Relaxed surfaces of TaW (Cmmm)

Miller indices refer to the conventional cell with roughly a = 3.2 Å, b = 4.6 Å, c = 4.5 Å. A slab's termination, or an adsorbate's site, needn't be the most stable one. Unless it was free, the lattice is the bulk crystal's, which may come from another functional.

A (010) slab (4 Ta and 4 W atoms), relaxed in RPBE:
8
Lattice="3.2551 0 0 0 4.5678 0 0 0 21.8722" pbc="T T F"
Ta 0 0 7.435
W 1.628 2.284 7.615
Ta 1.628 0 9.758
W 0 2.284 9.777
Ta 0 0 12.114
W 1.628 2.284 12.095
W 0 2.284 14.257
Ta 1.628 0 14.437

A (010) slab with H added as an adsorbate (1 H, 8 Ta and 8 W atoms), relaxed in RPBE with the first 8 atoms held:
17
Lattice="3.2551 4.5678 0 -3.2551 4.5678 0 0 0 21.8722" pbc="T T F"
Ta 0 0 6.185
Ta 0 4.568 6.185
W -1.628 2.284 6.365
W 1.628 2.284 6.365
W 0 2.284 8.527
Ta -1.628 4.568 8.508
Ta 1.628 4.568 8.508
W 0 6.852 8.527
W -1.624 2.281 10.846
W 1.623 2.281 10.846
Ta 0 4.557 10.851
Ta 0 9.123 10.868
W -0.001 2.265 13.017
W -0.001 6.82 12.997
Ta -1.605 4.526 13.206
Ta 1.602 4.526 13.206
H -0.002 0.772 14.23

A (010) slab with H added as an adsorbate (1 H, 8 Ta and 8 W atoms), relaxed in RPBE with the first 8 atoms held:
17
Lattice="3.2551 4.5678 0 -3.2551 4.5678 0 0 0 21.8722" pbc="T T F"
Ta 0 0 6.185
Ta 0 4.568 6.185
W -1.628 2.284 6.365
W 1.628 2.284 6.365
W 0 2.284 8.527
Ta -1.628 4.568 8.508
Ta 1.628 4.568 8.508
W 0 6.852 8.527
W -1.628 6.849 10.832
W 1.628 6.848 10.849
Ta 0.002 4.567 10.862
Ta 3.253 4.567 10.862
W 0.012 2.279 13.025
W -0.012 6.847 13.025
Ta 1.628 4.537 13.193
Ta -1.628 4.594 13.185
H -1.628 2.704 14.086

A (010) slab with OH added as an adsorbate (1 H, 1 O, 8 Ta and 8 W atoms), relaxed in RPBE with the first 8 atoms held:
18
Lattice="3.2551 4.5678 0 -3.2551 4.5678 0 0 0 21.8722" pbc="T T F"
Ta 0 0 6.185
Ta 0 4.568 6.185
W -1.628 2.284 6.365
W 1.628 2.284 6.365
W 0 2.284 8.527
Ta -1.628 4.568 8.508
Ta 1.628 4.568 8.508
W 0 6.852 8.527
W -1.621 2.282 10.845
W 1.621 2.282 10.845
Ta 0 4.562 10.84
Ta 0 9.131 10.88
W 0 2.328 13.045
W 0 6.782 12.966
Ta -1.586 4.546 13.216
Ta 1.585 4.546 13.216
O 0 0.629 14.547
H 0 0.794 15.503

A (010) slab with OH added as an adsorbate (1 H, 1 O, 8 Ta and 8 W atoms), relaxed in RPBE with the first 8 atoms held:
18
Lattice="3.2551 4.5678 0 -3.2551 4.5678 0 0 0 21.8722" pbc="T T F"
Ta 0 0 6.185
Ta 0 4.568 6.185
W -1.628 2.284 6.365
W 1.628 2.284 6.365
W 0 2.284 8.527
Ta -1.628 4.568 8.508
Ta 1.628 4.568 8.508
W 0 6.852 8.527
Ta 0 4.568 10.825
Ta 0 0 10.876
W -1.628 2.284 10.852
W 1.628 2.284 10.852
W 0 2.339 13.015
W 0 6.796 13.015
Ta -1.555 4.568 13.202
Ta 1.555 4.568 13.202
O 0 0 14.566
H 0 0 15.538

A (010) slab with OH added as an adsorbate (1 H, 1 O, 8 Ta and 8 W atoms), relaxed in RPBE with the first 8 atoms held:
18
Lattice="3.2551 4.5678 0 -3.2551 4.5678 0 0 0 21.8722" pbc="T T F"
Ta 0 0 6.185
Ta 0 4.568 6.185
W -1.628 2.284 6.365
W 1.628 2.284 6.365
W 0 2.284 8.527
Ta -1.628 4.568 8.508
Ta 1.628 4.568 8.508
W 0 6.852 8.527
W -1.63 2.298 10.836
W -1.628 6.839 10.841
Ta 0.01 4.569 10.869
Ta 3.241 4.569 10.869
W -0.005 2.291 12.963
W 0.003 6.861 12.966
Ta 1.626 4.571 13.133
Ta -1.629 4.589 13.495
O -1.618 4.599 15.433
H -1.758 5.335 16.045

A (111) slab (4 Ta and 4 W atoms), relaxed in RPBE:
8
Lattice="2.8373 0 0 0.9701 5.2891 0 0 0 21.8081" pbc="T T F"
Ta 0.979 1.347 7.464
W 2.822 3.95 7.566
Ta 2.822 0.007 9.746
W 1.908 2.64 9.74
W 0.93 1.305 12.069
Ta 2.853 3.938 12.062
W 0.985 5.284 14.242
Ta 1.859 2.598 14.345

A (111) slab with H added as an adsorbate (1 H, 8 Ta and 8 W atoms), relaxed in RPBE with the first 8 atoms held:
17
Lattice="-1.8672 5.2891 0 -5.6746 0 0 0 0 21.8081" pbc="T T F"
Ta -4.696 1.347 6.214
Ta -1.859 1.347 6.214
W -5.69 3.95 6.316
W -2.853 3.95 6.316
Ta -2.853 0.007 8.496
Ta -0.015 0.007 8.496
W -6.604 2.64 8.49
W -3.767 2.64 8.49
W -4.746 1.3 10.818
W -1.901 1.302 10.809
Ta -5.655 3.933 10.814
Ta -2.822 3.938 10.804
W -4.655 5.275 13.017
W -1.875 5.28 12.993
Ta -3.802 2.591 13.079
Ta -0.976 2.579 13.108
H -6.173 4.409 14.055

A (111) slab with H added as an adsorbate (1 H, 8 Ta and 8 W atoms), relaxed in RPBE with the first 8 atoms held:
17
Lattice="-1.8672 5.2891 0 -5.6746 0 0 0 0 21.8081" pbc="T T F"
Ta -4.696 1.347 6.214
Ta -1.859 1.347 6.214
W -5.69 3.95 6.316
W -2.853 3.95 6.316
Ta -2.853 0.007 8.496
Ta -0.015 0.007 8.496
W -6.604 2.64 8.49
W -3.767 2.64 8.49
W -4.745 1.307 10.808
W -1.905 1.305 10.813
Ta -5.664 3.938 10.806
Ta -2.827 3.94 10.816
W -5.668 0.006 13.023
W -2.845 0.008 12.978
Ta -3.828 2.589 13.117
Ta -0.976 2.585 13.076
H -2.324 3.684 14.108

A (111) slab with H added as an adsorbate (1 H, 8 Ta and 8 W atoms), relaxed in RPBE with the first 8 atoms held:
17
Lattice="-1.8672 5.2891 0 -5.6746 0 0 0 0 21.8081" pbc="T T F"
Ta -4.696 1.347 6.214
Ta -1.859 1.347 6.214
W -5.69 3.95 6.316
W -2.853 3.95 6.316
Ta -2.853 0.007 8.496
Ta -0.015 0.007 8.496
W -6.604 2.64 8.49
W -3.767 2.64 8.49
W -4.74 1.298 10.823
W -1.904 1.3 10.815
Ta -5.661 3.933 10.808
Ta -2.823 3.929 10.797
W -7.52 5.243 13.021
W -4.656 5.264 12.985
Ta -3.794 2.611 13.117
Ta -0.983 2.606 13.082
H -5.264 1.561 14.124

A (111) slab with OH added as an adsorbate (1 H, 1 O, 8 Ta and 8 W atoms), relaxed in RPBE with the first 8 atoms held:
18
Lattice="-1.8672 5.2891 0 -5.6746 0 0 0 0 21.8081" pbc="T T F"
Ta -4.696 1.347 6.214
Ta -1.859 1.347 6.214
W -5.69 3.95 6.316
W -2.853 3.95 6.316
Ta -2.853 0.007 8.496
Ta -0.015 0.007 8.496
W -6.604 2.64 8.49
W -3.767 2.64 8.49
W -4.747 1.315 10.788
W -1.903 1.303 10.811
Ta -5.666 3.937 10.805
Ta -2.825 3.94 10.828
W -2.893 0.028 12.947
W -5.651 0.034 13.038
Ta -0.941 2.549 13.094
Ta -3.837 2.573 13.135
O -2.35 3.609 14.46
H -2.323 3.711 15.425

A (111) slab with OH added as an adsorbate (1 H, 1 O, 8 Ta and 8 W atoms), relaxed in RPBE with the first 8 atoms held:
18
Lattice="-1.8672 5.2891 0 -5.6746 0 0 0 0 21.8081" pbc="T T F"
Ta -4.696 1.347 6.214
Ta -1.859 1.347 6.214
W -5.69 3.95 6.316
W -2.853 3.95 6.316
Ta -2.853 0.007 8.496
Ta -0.015 0.007 8.496
W -6.604 2.64 8.49
W -3.767 2.64 8.49
W -4.746 1.309 10.807
W -1.907 1.308 10.803
Ta -5.648 3.93 10.808
Ta -2.812 3.931 10.816
W -5.641 0.088 12.937
W -4.674 5.24 12.932
Ta -3.794 2.574 13.193
Ta -0.96 2.607 13.169
O -2.377 2.777 14.8
H -2.437 3.578 15.351

A (111) slab with OH added as an adsorbate (1 H, 1 O, 8 Ta and 8 W atoms), relaxed in RPBE with the first 8 atoms held:
18
Lattice="-1.8672 5.2891 0 -5.6746 0 0 0 0 21.8081" pbc="T T F"
Ta -4.696 1.347 6.214
Ta -1.859 1.347 6.214
W -5.69 3.95 6.316
W -2.853 3.95 6.316
Ta -2.853 0.007 8.496
Ta -0.015 0.007 8.496
W -6.604 2.64 8.49
W -3.767 2.64 8.49
W -4.726 1.303 10.785
W -1.904 1.297 10.822
Ta -5.657 3.935 10.809
Ta -2.818 3.936 10.83
W -5.578 0.023 13.039
W -2.888 0.007 13.021
Ta -0.921 2.558 13.049
Ta -3.818 2.551 13.128
O -3.234 4.261 14.404
H -3.285 4.397 15.363

A (111) slab with OH added as an adsorbate (1 H, 1 O, 8 Ta and 8 W atoms), relaxed in RPBE with the first 8 atoms held:
18
Lattice="-1.8672 5.2891 0 -5.6746 0 0 0 0 21.8081" pbc="T T F"
Ta -4.696 1.347 6.214
Ta -1.859 1.347 6.214
W -5.69 3.95 6.316
W -2.853 3.95 6.316
Ta -2.853 0.007 8.496
Ta -0.015 0.007 8.496
W -6.604 2.64 8.49
W -3.767 2.64 8.49
W -4.741 1.294 10.812
W -1.92 1.314 10.808
Ta -5.643 3.922 10.796
Ta -2.811 3.944 10.817
W -5.641 0.006 12.941
W -2.81 0.007 12.94
Ta -0.955 2.605 13.055
Ta -3.791 2.615 13.381
O -3.797 2.66 15.326
H -3.886 1.912 15.935

A (010) slab with O added as an adsorbate (1 O, 8 Ta and 8 W atoms), relaxed in r2SCAN with the first 8 atoms held:
17
Lattice="3.2258 4.5176 0 -3.2258 4.5176 0 0 0 21.8105" pbc="T T F"
Ta 0 0 6.183
Ta 0 4.518 6.183
W -1.613 2.259 6.361
W 1.613 2.259 6.361
W 0 2.259 8.508
Ta -1.613 4.518 8.489
Ta 1.613 4.518 8.489
W 0 6.776 8.508
Ta 0 4.517 10.825
W -1.607 6.776 10.806
W 1.607 6.776 10.806
Ta 0 9.033 10.812
W 0 2.207 12.882
W 0 6.809 13.005
Ta -1.604 4.53 13.17
Ta 1.604 4.53 13.17
O 0 5.13 14.294

A (010) slab with O added as an adsorbate (1 O, 8 Ta and 8 W atoms), relaxed in r2SCAN with the first 8 atoms held:
17
Lattice="3.2258 4.5176 0 -3.2258 4.5176 0 0 0 21.8105" pbc="T T F"
Ta 0 0 6.183
Ta 0 4.518 6.183
W -1.613 2.259 6.361
W 1.613 2.259 6.361
W 0 2.259 8.508
Ta -1.613 4.518 8.489
Ta 1.613 4.518 8.489
W 0 6.776 8.508
Ta 0 0 10.816
W -1.613 2.259 10.817
W 1.613 2.259 10.817
Ta 0 4.518 10.79
W 0 2.272 12.972
W 0 6.763 12.972
Ta -1.578 4.518 13.137
Ta 1.578 4.518 13.137
O 0 0 14.289
